Computed properties of WNi3Pd (Cm)

This crystal was built from CrPd4 (I4/m; itself a constructed crystal) by replacing Cr by W, then replacing 75% of the Pd by Ni in an ordered pattern.

Method
The DFT code relaxed the cell in r2SCAN, with the DFT code's soft PAW datasets, plane waves to 500 eV, Gaussian smearing of 0.1 eV. A copy was also relaxed with PBEsol and the machine-learned potential SevenNet-0.

Computing times, on virtual CPUs of a shared AMD EPYC server
Method | k-points | One run
r2SCAN | 11×11×11 | 3 min on 1 CPU
PBEsol | 11×11×11 | 1.8 min on 1 CPU
SevenNet-0 | n/a | under 1 s on 1 CPU
One run is the wall time to compute the 5-atom cell from scratch, at fixed geometry with those k-points, plus any analysis of its bands, orbitals and charges, which differs between methods.

The properties listed below are for a state with no moment on Ni. The density of states is a broadened average over interpolated bands, and can be 20% or more from the value at the Fermi level itself.

Structure
data_WNi3Pd
_symmetry_space_group_name_H-M 'Cm'
_symmetry_Int_Tables_number 8
_cell_length_a 8.142
_cell_length_b 3.587
_cell_length_c 5.817
_cell_angle_alpha 90
_cell_angle_beta 133.68
_cell_angle_gamma 90
loop_
_atom_site_label
_atom_site_fract_x
_atom_site_fract_y
_atom_site_fract_z
W1 0.0085 0 0.0054
Ni1 0.3937 0 0.1939
Ni2 0.6054 0 0.8145
Pd1 0.197 0 0.5979
Ni3 0.7955 0 0.3883

Properties
Property | r2SCAN | PBEsol | SevenNet-0
Formation energy (eV/atom) | −0.022 | −0.096 | −0.139
Volume per atom (Å³) | 12.28 | 12.15 | 12.46
Bulk modulus (GPa) | n/a | 256 | 241
Density of states within 0.4 eV of E_F (states/eV per atom) | 0.89 | 0.94 | n/a
Shear modulus (GPa) | n/a | 98 | 59
Debye temperature from elasticity (K) | n/a | 404 | 316

It has no band gap in r2SCAN, and the states at the Fermi level are mainly Ni d. The force field EAM has no result, as it relaxes the crystal to another structure.

Stability
At 0 K, r2SCAN finds no imaginary vibration at the zone centre. Its r2SCAN energy of mixing from WPd4 and WNi4 in the I4/m structure is +44 meV/atom.